Relaxed structures from a DFT study of Rh on Al's site at the coherent twin boundary on (111) in Al (Fm-3m)

They can include metastable forms, forms that only their symmetry keeps from distorting, and reference structures, such as a clean host or a free molecule. Many lattices were held, and may come from another functional. Learned potentials proposed many of the starting structures, and made any amorphous part.

A periodic cell with the fault and a point defect at one site (191 Al and 1 Rh atoms), relaxed in r2SCAN:
192
Lattice="8.4618 -4.8854 0 0 9.7708 0 0 0 36.9409" pbc="T T T"
Al 5.641 -3.257 2.275
Al 1.408 -0.811 2.282
Al 4.233 -0.811 2.282
Al 7.052 -0.814 2.28
Al 0.002 1.625 2.282
Al 2.821 1.628 2.295
Al 5.64 1.625 2.282
Al 1.414 4.071 2.282
Al 4.228 4.071 2.282
Al 7.051 4.071 2.28
Al 0 6.514 2.275
Al 2.821 6.514 2.28
Al 2.821 -1.622 4.587
Al 5.642 -1.631 4.588
Al 1.415 0.817 4.618
Al 4.226 0.817 4.618
Al 7.054 0.814 4.588
Al 0.005 3.254 4.587
Al 2.821 3.252 4.618
Al 5.636 3.254 4.587
Al 8.461 3.255 4.588
Al 1.409 5.702 4.588
Al 4.232 5.702 4.588
Al 7.049 5.7 4.588
Al 7.08 -2.457 6.897
Al 4.229 -2.411 6.897
Al 2.821 0.035 6.94
Al 5.67 -0.017 6.875
Al 1.441 2.425 6.94
Al 4.2 2.425 6.94
Al 7.023 2.428 6.897
Al 0.027 4.868 6.897
Al 2.821 4.919 6.875
Al 5.615 4.868 6.897
Al 8.433 4.869 6.875
Al 1.412 7.36 6.897
Al 5.641 -3.257 9.192
Al 1.423 -0.754 9.192
Al 4.218 -0.754 9.192
Al 7.06 -0.819 9.192
Al 0.059 1.609 9.192
Rh 2.821 1.628 9.192
Al 5.582 1.609 9.192
Al 1.456 4.03 9.192
Al 4.185 4.03 9.192
Al 7.043 4.066 9.192
Al 0 6.514 9.192
Al 2.821 6.524 9.192
Al 2.821 0.035 11.443
Al 1.441 2.425 11.443
Al 4.2 2.425 11.443
Al 7.08 -2.457 11.486
Al 4.229 -2.411 11.486
Al 5.67 -0.017 11.508
Al 7.023 2.428 11.486
Al 0.027 4.868 11.486
Al 2.821 4.919 11.508
Al 5.615 4.868 11.486
Al 8.433 4.869 11.508
Al 1.412 7.36 11.486
Al 2.821 -1.622 13.796
Al 5.642 -1.631 13.795
Al 1.415 0.817 13.765
Al 4.226 0.817 13.765
Al 7.054 0.814 13.795
Al 0.005 3.254 13.796
Al 2.821 3.252 13.765
Al 5.636 3.254 13.796
Al 8.461 3.255 13.795
Al 1.409 5.702 13.795
Al 4.232 5.702 13.795
Al 7.049 5.7 13.795
Al 5.641 -3.257 16.108
Al 1.408 -0.811 16.101
Al 4.233 -0.811 16.101
Al 7.052 -0.814 16.104
Al 0.002 1.625 16.101
Al 2.821 1.628 16.088
Al 5.64 1.625 16.101
Al 1.414 4.071 16.101
Al 4.228 4.071 16.101
Al 7.051 4.071 16.104
Al 0 6.514 16.108
Al 2.821 6.514 16.104
Al 4.23 -2.442 18.41
Al 7.052 -2.442 18.41
Al 2.821 0 18.411
Al 5.642 -0.001 18.411
Al 1.411 2.442 18.411
Al 4.231 2.442 18.411
Al 7.051 2.443 18.41
Al 0 4.885 18.41
Al 2.821 4.887 18.411
Al 5.641 4.885 18.41
Al 8.461 4.885 18.411
Al 1.411 7.329 18.41
Al 7.052 -4.071 20.717
Al 2.821 -1.628 20.718
Al 5.641 -1.628 20.717
Al 1.41 0.814 20.718
Al 4.231 0.814 20.718
Al 7.051 0.814 20.717
Al 0.001 3.256 20.718
Al 2.821 3.257 20.718
Al 5.64 3.256 20.718
Al 1.41 5.699 20.717
Al 4.231 5.699 20.717
Al 0 8.143 20.717
Al 5.641 -3.257 23.028
Al 1.41 -0.814 23.029
Al 4.231 -0.814 23.029
Al 7.051 -0.814 23.029
Al 0 1.628 23.029
Al 2.821 1.628 23.029
Al 5.641 1.628 23.029
Al 1.411 4.071 23.029
Al 4.231 4.071 23.029
Al 7.052 4.071 23.029
Al 0 6.514 23.028
Al 2.821 6.513 23.029
Al 4.231 -2.443 25.335
Al 7.052 -2.443 25.335
Al 0.001 0 25.336
Al 2.821 -0.001 25.337
Al 5.641 0 25.336
Al 1.41 2.443 25.337
Al 4.231 2.443 25.337
Al 7.051 2.443 25.335
Al 0 4.885 25.335
Al 2.821 4.885 25.336
Al 5.641 4.885 25.335
Al 1.41 7.328 25.335
Al 7.052 -4.071 27.662
Al 5.641 -1.628 27.662
Al 8.46 -1.627 27.662
Al 1.41 0.814 27.662
Al 4.232 0.814 27.662
Al 7.051 0.814 27.662
Al 2.821 3.258 27.662
Al 5.643 3.258 27.662
Al 1.41 5.7 27.662
Al 4.231 5.7 27.662
Al 0 8.142 27.662
Al 2.821 8.14 27.662
Al 4.231 -2.443 29.989
Al 7.052 -2.443 29.989
Al 0.001 0 29.988
Al 2.821 -0.001 29.987
Al 5.641 0 29.988
Al 1.41 2.443 29.987
Al 4.231 2.443 29.987
Al 7.051 2.443 29.989
Al 0 4.885 29.989
Al 2.821 4.885 29.988
Al 5.641 4.885 29.989
Al 1.41 7.328 29.989
Al 5.641 -3.257 32.296
Al 1.41 -0.814 32.295
Al 4.231 -0.814 32.295
Al 7.051 -0.814 32.295
Al 0 1.628 32.295
Al 2.821 1.628 32.295
Al 5.641 1.628 32.295
Al 1.411 4.071 32.295
Al 4.231 4.071 32.295
Al 7.052 4.071 32.295
Al 0 6.514 32.296
Al 2.821 6.513 32.295
Al 7.052 -4.071 34.607
Al 2.821 -1.628 34.607
Al 5.641 -1.628 34.607
Al 1.41 0.814 34.607
Al 4.231 0.814 34.607
Al 7.051 0.814 34.607
Al 0.001 3.256 34.607
Al 2.821 3.257 34.607
Al 5.64 3.256 34.607
Al 1.41 5.699 34.607
Al 4.231 5.699 34.607
Al 0 8.143 34.607
Al 4.23 -2.442 36.914
Al 7.052 -2.442 36.914
Al 2.821 0 36.914
Al 5.642 -0.001 36.913
Al 1.411 2.442 36.914
Al 4.231 2.442 36.914
Al 7.051 2.443 36.914
Al 0 4.885 36.914
Al 2.821 4.887 36.913
Al 5.641 4.885 36.914
Al 8.461 4.885 36.913
Al 1.411 7.329 36.914

A periodic cell with the fault and a point defect at one site (191 Al and 1 Rh atoms), relaxed in r2SCAN:
192
Lattice="8.4618 -4.8854 0 0 9.7708 0 0 0 36.9409" pbc="T T T"
Al 5.648 -3.261 2.277
Al 1.407 -0.813 2.309
Al 4.234 -0.816 2.277
Al 7.051 -0.81 2.277
Al 0 1.625 2.309
Al 2.814 1.625 2.277
Al 5.638 1.626 2.277
Al 1.411 4.075 2.277
Al 4.227 4.07 2.277
Al 7.054 4.073 2.309
Al 0 6.522 2.277
Al 2.824 6.512 2.277
Al 7.083 -4.089 4.619
Al 2.85 -1.645 4.575
Al 5.667 -1.646 4.591
Al 1.379 0.796 4.619
Al 4.203 0.8 4.591
Al 7.053 0.846 4.591
Al 2.794 3.24 4.591
Al 5.612 3.24 4.575
Al 0 3.291 4.575
Al 1.409 5.731 4.591
Al 4.259 5.685 4.591
Al 0 8.179 4.619
Rh 0 0 6.799
Al 7.086 -2.498 6.869
Al 4.235 -2.445 6.87
Al 2.755 -0.002 6.869
Al 5.641 0 6.871
Al 1.375 2.387 6.869
Al 4.227 2.44 6.87
Al 7.082 2.501 6.869
Al 0 4.89 6.87
Al 2.821 4.885 6.871
Al 5.707 4.883 6.869
Al 1.38 7.386 6.869
Al 1.376 -0.794 9.137
Al 0 1.589 9.137
Al 7.086 4.091 9.137
Al 5.619 -3.244 9.186
Al 4.21 -0.802 9.165
Al 7.051 -0.839 9.165
Al 2.842 1.641 9.186
Al 5.663 1.641 9.165
Al 1.411 4.047 9.165
Al 4.252 4.084 9.165
Al 0 6.489 9.186
Al 2.799 6.526 9.165
Al 4.225 -2.439 11.489
Al 7.054 -2.446 11.495
Al 0 0 11.464
Al 2.816 -0.001 11.495
Al 5.641 0 11.484
Al 1.408 2.439 11.495
Al 4.237 2.446 11.489
Al 7.053 2.447 11.495
Al 0 4.879 11.489
Al 2.821 4.885 11.484
Al 5.646 4.885 11.495
Al 1.409 7.332 11.495
Al 7.052 -4.072 13.798
Al 2.822 -1.629 13.8
Al 5.643 -1.629 13.793
Al 1.409 0.814 13.798
Al 4.23 0.813 13.793
Al 7.051 0.815 13.793
Al 0 3.258 13.8
Al 2.819 3.257 13.793
Al 5.64 3.256 13.8
Al 1.411 5.701 13.793
Al 4.232 5.698 13.793
Al 0 8.143 13.798
Al 5.643 -3.258 16.106
Al 1.411 -0.814 16.108
Al 4.231 -0.815 16.108
Al 7.052 -0.814 16.108
Al 0 1.629 16.108
Al 2.819 1.627 16.106
Al 5.641 1.629 16.108
Al 1.41 4.071 16.108
Al 4.231 4.071 16.108
Al 7.051 4.071 16.108
Al 0 6.516 16.106
Al 2.821 6.514 16.108
Al 4.231 -2.443 18.416
Al 7.051 -2.441 18.413
Al 0 0 18.414
Al 2.822 0 18.413
Al 5.641 0 18.417
Al 1.411 2.444 18.413
Al 4.231 2.443 18.416
Al 7.05 2.442 18.413
Al 0 4.885 18.416
Al 2.821 4.885 18.417
Al 5.64 4.885 18.413
Al 1.411 7.327 18.413
Al 7.051 -4.071 20.721
Al 2.819 -1.627 20.722
Al 5.641 -1.629 20.723
Al 1.411 0.814 20.721
Al 4.23 0.815 20.723
Al 7.052 0.815 20.723
Al 0 3.255 20.722
Al 2.82 3.256 20.723
Al 5.643 3.258 20.722
Al 1.41 5.7 20.723
Al 4.232 5.7 20.723
Al 0 8.142 20.721
Al 5.642 -3.257 23.036
Al 1.41 -0.814 23.035
Al 4.23 -0.814 23.034
Al 7.052 -0.815 23.034
Al 0 1.628 23.035
Al 2.82 1.628 23.036
Al 5.641 1.629 23.034
Al 1.41 4.071 23.034
Al 4.232 4.071 23.034
Al 7.052 4.071 23.035
Al 0 6.514 23.036
Al 2.82 6.515 23.034
Al 4.23 -2.442 25.341
Al 7.051 -2.443 25.341
Al 0 0 25.34
Al 2.821 0 25.341
Al 5.641 0 25.34
Al 1.41 2.443 25.341
Al 4.231 2.443 25.341
Al 7.051 2.443 25.341
Al 0 4.885 25.341
Al 2.821 4.885 25.34
Al 5.641 4.886 25.341
Al 1.41 7.328 25.341
Al 7.051 -4.071 27.666
Al 2.821 -1.629 27.668
Al 5.641 -1.628 27.669
Al 1.411 0.815 27.666
Al 4.231 0.814 27.669
Al 7.051 0.814 27.669
Al 0 3.257 27.668
Al 2.821 3.257 27.669
Al 5.641 3.257 27.668
Al 1.41 5.7 27.669
Al 4.231 5.7 27.669
Al 0 8.141 27.666
Al 4.23 -2.442 29.996
Al 7.051 -2.443 29.995
Al 0 0 29.995
Al 2.82 0 29.995
Al 5.641 0 29.997
Al 1.41 2.442 29.995
Al 4.231 2.443 29.996
Al 7.052 2.443 29.995
Al 0 4.885 29.996
Al 2.821 4.885 29.997
Al 5.642 4.886 29.995
Al 1.41 7.328 29.995
Al 5.642 -3.257 32.301
Al 1.411 -0.814 32.3
Al 4.23 -0.814 32.301
Al 7.051 -0.815 32.301
Al 0 1.629 32.3
Al 2.82 1.628 32.301
Al 5.642 1.629 32.301
Al 1.41 4.07 32.301
Al 4.232 4.072 32.301
Al 7.051 4.071 32.3
Al 0 6.514 32.301
Al 2.82 6.514 32.301
Al 7.052 -4.071 34.61
Al 2.821 -1.629 34.61
Al 5.641 -1.629 34.611
Al 1.41 0.814 34.61
Al 4.23 0.814 34.611
Al 7.052 0.815 34.611
Al 0 3.257 34.61
Al 2.82 3.256 34.611
Al 5.641 3.257 34.61
Al 1.41 5.7 34.611
Al 4.232 5.7 34.611
Al 0 8.143 34.61
Al 4.231 -2.443 36.913
Al 7.054 -2.442 36.917
Al 0 0 36.933
Al 2.82 -0.002 36.917
Al 5.641 0 36.908
Al 1.408 2.443 36.917
Al 4.231 2.443 36.913
Al 7.05 2.444 36.917
Al 0 4.886 36.913
Al 2.821 4.885 36.908
Al 5.642 4.883 36.917
Al 1.412 7.33 36.917

A periodic cell with the fault and a point defect at one site (191 Al and 1 Rh atoms), relaxed in r2SCAN:
192
Lattice="8.4618 -4.8854 0 0 9.7708 0 0 0 36.9409" pbc="T T T"
Al 0.003 0.002 0.005
Al 2.818 0.002 0.005
Al 1.41 2.44 0.005
Al 5.669 -3.271 2.283
Al 1.41 -0.778 2.319
Al 4.26 -0.831 2.267
Al 7.078 -0.831 2.283
Al 0.032 1.61 2.319
Al 2.789 1.61 2.319
Al 5.613 1.614 2.283
Al 1.41 4.105 2.267
Al 4.205 4.054 2.283
Al 7.022 4.054 2.267
Al 0.001 6.545 2.283
Al 2.819 6.545 2.283
Rh 1.41 0.814 4.546
Al 7.115 -4.071 4.569
Al 2.788 -1.574 4.569
Al 5.64 -1.628 4.57
Al 4.168 0.815 4.569
Al 7.051 0.814 4.57
Al 0.031 3.202 4.569
Al 2.789 3.202 4.569
Al 5.642 3.258 4.57
Al 1.41 5.698 4.57
Al 4.231 5.7 4.57
Al 0.032 8.197 4.569
Al 0.034 0.019 6.807
Al 2.787 0.019 6.807
Al 1.41 2.404 6.807
Al 4.204 -2.425 6.85
Al 7.025 -2.427 6.866
Al 5.612 0.014 6.85
Al 4.257 2.458 6.866
Al 7.078 2.461 6.85
Al 0.002 4.853 6.85
Al 2.818 4.853 6.85
Al 5.67 4.9 6.85
Al 1.41 7.298 6.866
Al 1.41 -0.81 9.146
Al 0.004 1.626 9.146
Al 2.817 1.626 9.146
Al 4.225 -0.811 9.174
Al 7.052 -0.812 9.177
Al 5.643 1.626 9.177
Al 8.459 1.628 9.177
Al 1.41 4.064 9.174
Al 4.23 4.074 9.177
Al 7.057 4.075 9.174
Al 2.823 6.513 9.177
Al 5.639 6.512 9.177
Al 4.23 -2.441 11.498
Al 7.054 -2.444 11.5
Al 0.003 0.002 11.492
Al 2.818 0.002 11.492
Al 5.64 0 11.498
Al 1.41 2.44 11.492
Al 4.228 2.441 11.5
Al 7.052 2.444 11.498
Al 0.001 4.884 11.498
Al 2.82 4.884 11.498
Al 5.643 4.885 11.498
Al 1.41 7.332 11.5
Al 2.822 -1.627 13.798
Al 5.643 -1.629 13.799
Al 1.41 0.814 13.804
Al 4.231 0.812 13.798
Al 7.051 0.814 13.802
Al 0.002 3.258 13.798
Al 2.819 3.258 13.798
Al 5.64 3.256 13.799
Al 8.46 3.258 13.798
Al 1.41 5.701 13.799
Al 4.231 5.7 13.802
Al 7.052 5.698 13.798
Al 5.642 -3.257 16.111
Al 1.41 -0.815 16.111
Al 4.231 -0.814 16.111
Al 7.052 -0.815 16.111
Al 0 1.629 16.111
Al 2.821 1.629 16.111
Al 5.641 1.628 16.111
Al 1.41 4.071 16.111
Al 4.231 4.071 16.111
Al 7.052 4.071 16.111
Al 0 6.514 16.111
Al 2.82 6.514 16.111
Al 4.231 -2.442 18.418
Al 7.052 -2.443 18.419
Al 0 0 18.417
Al 2.821 0 18.417
Al 5.64 0 18.418
Al 1.41 2.443 18.417
Al 4.23 2.442 18.419
Al 7.052 2.443 18.418
Al 0 4.885 18.418
Al 2.82 4.885 18.418
Al 5.642 4.885 18.418
Al 1.41 7.329 18.419
Al 7.052 -4.071 20.727
Al 2.82 -1.628 20.727
Al 5.641 -1.628 20.726
Al 1.41 0.814 20.726
Al 4.23 0.815 20.727
Al 7.051 0.814 20.725
Al 0 3.256 20.727
Al 2.821 3.256 20.727
Al 5.641 3.257 20.726
Al 1.41 5.699 20.726
Al 4.231 5.7 20.725
Al 0.001 8.143 20.727
Al 5.642 -3.257 23.037
Al 1.41 -0.814 23.038
Al 4.231 -0.814 23.037
Al 7.051 -0.815 23.037
Al 0.001 1.628 23.038
Al 2.82 1.628 23.038
Al 5.641 1.629 23.037
Al 1.41 4.071 23.037
Al 4.231 4.071 23.037
Al 7.051 4.071 23.037
Al 0 6.514 23.037
Al 2.82 6.514 23.037
Al 4.231 -2.442 25.343
Al 7.052 -2.443 25.343
Al -0.001 0 25.341
Al 2.821 0 25.341
Al 5.641 0 25.343
Al 1.41 2.443 25.341
Al 4.23 2.442 25.343
Al 7.051 2.443 25.343
Al 0 4.885 25.343
Al 2.82 4.885 25.343
Al 5.641 4.885 25.343
Al 1.41 7.329 25.343
Al 7.052 -4.072 27.67
Al 2.821 -1.628 27.67
Al 5.641 -1.629 27.669
Al 1.41 0.814 27.67
Al 4.231 0.814 27.67
Al 7.051 0.814 27.671
Al 0 3.257 27.67
Al 2.82 3.257 27.67
Al 5.641 3.257 27.669
Al 1.41 5.7 27.669
Al 4.231 5.7 27.671
Al 0 8.143 27.67
Al 4.23 -2.443 29.997
Al 7.052 -2.443 29.996
Al 0 0 29.996
Al 2.821 0 29.996
Al 5.641 0.001 29.997
Al 1.41 2.443 29.996
Al 4.231 2.443 29.996
Al 7.052 2.443 29.997
Al 0 4.885 29.997
Al 2.821 4.885 29.997
Al 5.642 4.886 29.997
Al 1.41 7.328 29.996
Al 5.642 -3.257 32.301
Al 1.41 -0.814 32.302
Al 4.232 -0.815 32.301
Al 7.051 -0.815 32.301
Al 0 1.628 32.302
Al 2.82 1.628 32.302
Al 5.641 1.629 32.301
Al 1.41 4.073 32.301
Al 4.231 4.071 32.301
Al 7.05 4.07 32.301
Al 0 6.514 32.301
Al 2.82 6.514 32.301
Al 2.822 -1.626 34.613
Al 5.64 -1.628 34.611
Al 1.41 0.814 34.629
Al 4.23 0.812 34.613
Al 7.051 0.814 34.604
Al 0.003 3.257 34.613
Al 2.818 3.257 34.613
Al 5.642 3.257 34.611
Al 8.46 3.259 34.613
Al 1.41 5.699 34.611
Al 4.231 5.7 34.604
Al 7.053 5.697 34.613
Al 7.057 -2.446 36.912
Al 5.645 -0.001 36.913
Al 8.461 0.004 36.913
Al 4.225 2.44 36.912
Al 7.048 2.44 36.913
Al 2.822 4.889 36.913
Al 5.637 4.884 36.913
Al 1.41 7.334 36.912
Al 4.234 7.325 36.913

A periodic cell with the fault and a point defect at one site (191 Al and 1 Rh atoms), relaxed in r2SCAN:
192
Lattice="8.4618 -4.8854 0 0 9.7708 0 0 0 36.9409" pbc="T T T"
Al 2.821 0.037 0.017
Al 1.443 2.424 0.017
Al 4.198 2.424 0.017
Al 5.641 -3.257 2.261
Al 1.441 -0.76 2.262
Al 4.2 -0.76 2.262
Al 7.052 -0.815 2.262
Al 0.062 1.628 2.262
Rh 2.821 1.628 2.266
Al 5.579 1.628 2.262
Al 1.442 4.018 2.262
Al 4.2 4.018 2.262
Al 7.051 4.071 2.262
Al 0 6.514 2.261
Al 2.821 6.515 2.262
Al 7.078 -4.057 4.548
Al 5.616 -1.612 4.548
Al 1.442 0.832 4.509
Al 4.199 0.832 4.509
Al 7.025 0.828 4.548
Al 2.821 3.221 4.509
Al 1.412 5.669 4.548
Al 4.23 5.669 4.548
Al 0.026 8.159 4.548
Al 8.434 -1.613 4.562
Al 5.669 3.273 4.562
Al 2.821 8.111 4.562
Al 2.821 0.004 6.821
Al 1.413 2.441 6.821
Al 4.228 2.441 6.821
Al 7.049 -2.441 6.855
Al 0.008 0.005 6.854
Al 5.633 0.005 6.854
Al 8.459 0.001 6.855
Al 7.054 2.444 6.855
Al 2.821 4.876 6.854
Al 5.643 4.887 6.855
Al 1.41 7.325 6.855
Al 4.231 7.325 6.855
Al 5.641 -3.257 9.182
Al 1.411 -0.814 9.175
Al 4.23 -0.814 9.175
Al 7.053 -0.815 9.178
Al 0.001 1.629 9.175
Al 2.821 1.628 9.163
Al 5.641 1.629 9.175
Al 1.41 4.071 9.175
Al 4.231 4.071 9.175
Al 7.05 4.071 9.178
Al 0 6.514 9.182
Al 2.821 6.515 9.178
Al 4.23 -2.442 11.5
Al 7.053 -2.443 11.5
Al 0 0 11.499
Al 2.821 0 11.501
Al 5.641 0 11.499
Al 1.411 2.442 11.501
Al 4.231 2.442 11.501
Al 7.05 2.443 11.5
Al 0 4.884 11.5
Al 2.821 4.886 11.499
Al 5.641 4.884 11.5
Al 1.411 7.329 11.5
Al 7.052 -4.071 13.804
Al 2.821 -1.627 13.804
Al 5.641 -1.628 13.804
Al 1.41 0.814 13.802
Al 4.232 0.814 13.802
Al 7.051 0.814 13.804
Al 0.001 3.256 13.804
Al 2.821 3.258 13.802
Al 5.64 3.256 13.804
Al 1.411 5.699 13.804
Al 4.23 5.699 13.804
Al 0 8.143 13.804
Al 5.641 -3.257 16.114
Al 1.411 -0.814 16.114
Al 4.23 -0.814 16.114
Al 7.052 -0.814 16.115
Al 0.001 1.629 16.114
Al 2.821 1.628 16.113
Al 5.641 1.629 16.114
Al 1.41 4.07 16.114
Al 4.231 4.07 16.114
Al 7.051 4.071 16.115
Al 0 6.514 16.114
Al 2.821 6.514 16.115
Al 4.231 -2.442 18.421
Al 7.052 -2.443 18.421
Al 0.001 0 18.422
Al 2.821 0 18.423
Al 5.64 0 18.422
Al 1.411 2.442 18.423
Al 4.23 2.442 18.423
Al 7.051 2.443 18.421
Al 0.001 4.885 18.421
Al 2.821 4.884 18.422
Al 5.641 4.885 18.421
Al 1.411 7.329 18.421
Al 7.052 -4.071 20.729
Al 2.821 -1.629 20.73
Al 5.641 -1.628 20.729
Al 1.411 0.815 20.729
Al 4.23 0.815 20.729
Al 7.051 0.814 20.729
Al 0 3.257 20.73
Al 2.821 3.256 20.729
Al 5.642 3.257 20.73
Al 1.411 5.699 20.729
Al 4.231 5.699 20.729
Al 0 8.143 20.729
Al 5.641 -3.257 23.04
Al 1.411 -0.814 23.04
Al 4.231 -0.814 23.04
Al 7.051 -0.814 23.041
Al 0 1.628 23.04
Al 2.821 1.628 23.039
Al 5.641 1.628 23.04
Al 1.411 4.071 23.04
Al 4.231 4.071 23.04
Al 7.052 4.071 23.041
Al 0 6.514 23.04
Al 2.821 6.513 23.041
Al 4.231 -2.442 25.346
Al 7.052 -2.443 25.346
Al 0.001 0.001 25.346
Al 2.821 0 25.346
Al 5.64 0.001 25.346
Al 1.41 2.443 25.346
Al 4.231 2.443 25.346
Al 7.051 2.443 25.346
Al 0 4.885 25.346
Al 2.821 4.884 25.346
Al 5.641 4.885 25.346
Al 1.41 7.328 25.346
Al 7.052 -4.071 27.674
Al 2.821 -1.627 27.673
Al 5.641 -1.628 27.674
Al 1.411 0.814 27.672
Al 4.231 0.814 27.672
Al 7.051 0.814 27.674
Al 0.001 3.256 27.673
Al 2.821 3.257 27.672
Al 5.64 3.256 27.673
Al 1.411 5.699 27.674
Al 4.231 5.699 27.674
Al 0 8.143 27.674
Al 4.231 -2.442 29.999
Al 7.052 -2.443 29.999
Al 2.821 0 29.999
Al 5.642 -0.001 29.999
Al 1.41 2.443 29.999
Al 4.231 2.443 29.999
Al 7.051 2.442 29.999
Al 0.001 4.885 29.999
Al 2.821 4.886 29.999
Al 5.641 4.885 29.999
Al 8.461 4.885 29.999
Al 1.41 7.329 29.999
Al 5.641 -3.257 32.297
Al 1.409 -0.813 32.305
Al 4.232 -0.813 32.305
Al 7.051 -0.814 32.302
Al 0.001 1.627 32.305
Al 2.821 1.628 32.319
Al 5.641 1.627 32.305
Al 1.412 4.072 32.305
Al 4.229 4.072 32.305
Al 7.052 4.072 32.302
Al 0 6.514 32.297
Al 2.821 6.513 32.302
Al 2.821 -1.621 34.612
Al 5.644 -1.631 34.61
Al 1.414 0.816 34.643
Al 4.227 0.816 34.643
Al 7.055 0.813 34.61
Al 0.007 3.253 34.612
Al 2.821 3.253 34.643
Al 5.635 3.253 34.612
Al 8.459 3.255 34.61
Al 1.41 5.703 34.61
Al 4.232 5.703 34.61
Al 7.048 5.699 34.61
Al 7.078 -2.456 36.919
Al 4.229 -2.413 36.919
Al 5.669 -0.016 36.904
Al 7.025 2.429 36.919
Al 0.025 4.869 36.919
Al 2.821 4.917 36.904
Al 5.616 4.869 36.919
Al 8.434 4.87 36.904
Al 1.412 7.358 36.919

A periodic cell with the fault and a point defect at one site (191 Al and 1 Rh atoms), relaxed in r2SCAN:
192
Lattice="8.4618 -4.8854 0 0 9.7708 0 0 0 36.9409" pbc="T T T"
Al 1.379 -0.796 2.201
Al 4.204 -0.801 2.239
Al 7.054 -0.844 2.239
Al 0 1.593 2.201
Al 5.666 1.646 2.239
Al 1.408 4.041 2.239
Al 4.258 4.084 2.239
Al 7.082 4.089 2.201
Al 2.796 6.531 2.239
Al 5.614 -3.241 2.256
Al 2.848 1.644 2.256
Al 0 6.482 2.256
Al 7.054 -4.073 4.521
Al 1.407 0.813 4.521
Al 0 8.146 4.521
Al 2.815 -1.625 4.553
Al 5.639 -1.627 4.554
Al 4.233 0.815 4.554
Al 7.051 0.812 4.554
Al 0 3.251 4.553
Al 2.823 3.259 4.554
Al 5.646 3.26 4.553
Al 1.411 5.697 4.554
Al 4.228 5.7 4.554
Al 0 0 6.839
Al 4.231 -2.443 6.856
Al 7.05 -2.445 6.853
Al 2.819 0.002 6.853
Al 5.641 0 6.86
Al 1.412 2.44 6.853
Al 4.231 2.443 6.856
Al 7.054 2.443 6.853
Al 0 4.885 6.856
Al 2.821 4.885 6.86
Al 5.643 4.888 6.853
Al 1.408 7.328 6.853
Al 5.642 -3.257 9.179
Al 1.41 -0.814 9.179
Al 4.23 -0.814 9.179
Al 7.052 -0.815 9.179
Al 0 1.628 9.179
Al 2.82 1.628 9.179
Al 5.642 1.629 9.179
Al 1.41 4.07 9.179
Al 4.232 4.071 9.179
Al 7.052 4.071 9.179
Al 0 6.514 9.179
Al 2.82 6.515 9.179
Al 4.231 -2.443 11.505
Al 7.051 -2.442 11.502
Al 0 0 11.505
Al 2.821 0 11.502
Al 5.641 0 11.505
Al 1.41 2.443 11.502
Al 4.231 2.443 11.505
Al 7.051 2.442 11.502
Al 0 4.885 11.505
Al 2.821 4.885 11.505
Al 5.641 4.885 11.502
Al 1.41 7.328 11.502
Al 7.051 -4.071 13.809
Al 2.819 -1.627 13.809
Al 5.641 -1.629 13.808
Al 1.411 0.815 13.809
Al 4.23 0.815 13.808
Al 7.052 0.815 13.808
Al 0 3.255 13.809
Al 2.821 3.256 13.808
Al 5.643 3.258 13.809
Al 1.41 5.7 13.808
Al 4.232 5.7 13.808
Al 0 8.141 13.809
Al 5.641 -3.257 16.12
Al 1.409 -0.814 16.12
Al 4.23 -0.814 16.119
Al 7.052 -0.815 16.119
Al 0 1.628 16.12
Al 2.821 1.628 16.12
Al 5.641 1.629 16.119
Al 1.41 4.071 16.119
Al 4.232 4.071 16.119
Al 7.052 4.072 16.12
Al 0 6.514 16.12
Al 2.82 6.515 16.119
Al 4.231 -2.443 18.427
Al 7.052 -2.444 18.427
Al 0 0 18.427
Al 2.819 0 18.427
Al 5.641 0 18.427
Al 1.41 2.442 18.427
Al 4.231 2.443 18.427
Al 7.052 2.444 18.427
Al 0 4.885 18.427
Al 2.821 4.885 18.427
Al 5.642 4.885 18.427
Al 1.41 7.329 18.427
Al 7.052 -4.072 20.734
Al 2.821 -1.628 20.734
Al 5.641 -1.629 20.735
Al 1.409 0.814 20.734
Al 4.23 0.814 20.735
Al 7.052 0.815 20.735
Al 0 3.257 20.734
Al 2.82 3.256 20.735
Al 5.641 3.257 20.734
Al 1.41 5.7 20.735
Al 4.232 5.7 20.735
Al 0 8.143 20.734
Al 5.643 -3.258 23.045
Al 1.411 -0.815 23.045
Al 4.23 -0.815 23.045
Al 7.052 -0.815 23.045
Al 0 1.629 23.045
Al 2.819 1.627 23.045
Al 5.641 1.629 23.045
Al 1.41 4.071 23.045
Al 4.232 4.071 23.045
Al 7.051 4.071 23.045
Al 0 6.516 23.045
Al 2.821 6.515 23.045
Al 4.231 -2.443 25.349
Al 0 0 25.349
Al 5.641 0 25.349
Al 4.231 2.443 25.349
Al 0 4.886 25.349
Al 2.821 4.885 25.349
Al 7.051 -2.442 25.352
Al 2.821 0 25.352
Al 1.41 2.443 25.352
Al 7.051 2.442 25.352
Al 5.641 4.885 25.352
Al 1.41 7.328 25.352
Al 7.052 -4.071 27.675
Al 2.82 -1.628 27.675
Al 5.642 -1.629 27.675
Al 1.41 0.814 27.675
Al 4.23 0.814 27.675
Al 7.052 0.815 27.675
Al 0 3.256 27.675
Al 2.82 3.256 27.675
Al 5.642 3.257 27.675
Al 1.41 5.7 27.675
Al 4.232 5.7 27.675
Al 0 8.142 27.675
Al 4.231 -2.443 29.998
Al 7.054 -2.443 30.001
Al 0 0 30.015
Al 2.819 -0.002 30.001
Al 5.641 0 29.993
Al 1.408 2.443 30.001
Al 4.231 2.443 29.998
Al 7.05 2.445 30.001
Al 0 4.886 29.998
Al 2.821 4.885 29.993
Al 5.643 4.883 30.001
Al 1.412 7.331 30.001
Al 5.646 -3.26 32.3
Al 1.407 -0.813 32.333
Al 4.233 -0.815 32.3
Al 7.051 -0.812 32.3
Al 0 1.625 32.333
Al 2.815 1.625 32.3
Al 5.639 1.627 32.3
Al 1.411 4.074 32.3
Al 4.228 4.07 32.3
Al 7.054 4.073 32.333
Al 0 6.52 32.3
Al 2.823 6.512 32.3
Al 2.848 -1.644 34.598
Al 5.666 -1.646 34.615
Al 4.204 0.801 34.615
Al 7.054 0.844 34.615
Al 2.796 3.24 34.615
Al 5.614 3.241 34.598
Al 0 3.289 34.598
Al 1.408 5.73 34.615
Al 4.258 5.687 34.615
Al 7.082 -4.089 34.653
Al 1.379 0.796 34.653
Al 0 8.178 34.653
Al 7.082 -2.495 36.897
Al 4.231 -2.443 36.897
Rh 0 0 36.897
Al 2.76 0 36.897
Al 5.641 0 36.897
Al 1.38 2.39 36.897
Al 4.231 2.443 36.897
Al 7.082 2.495 36.897
Al 0 4.885 36.897
Al 2.821 4.885 36.897
Al 5.702 4.885 36.897
Al 1.38 7.381 36.897
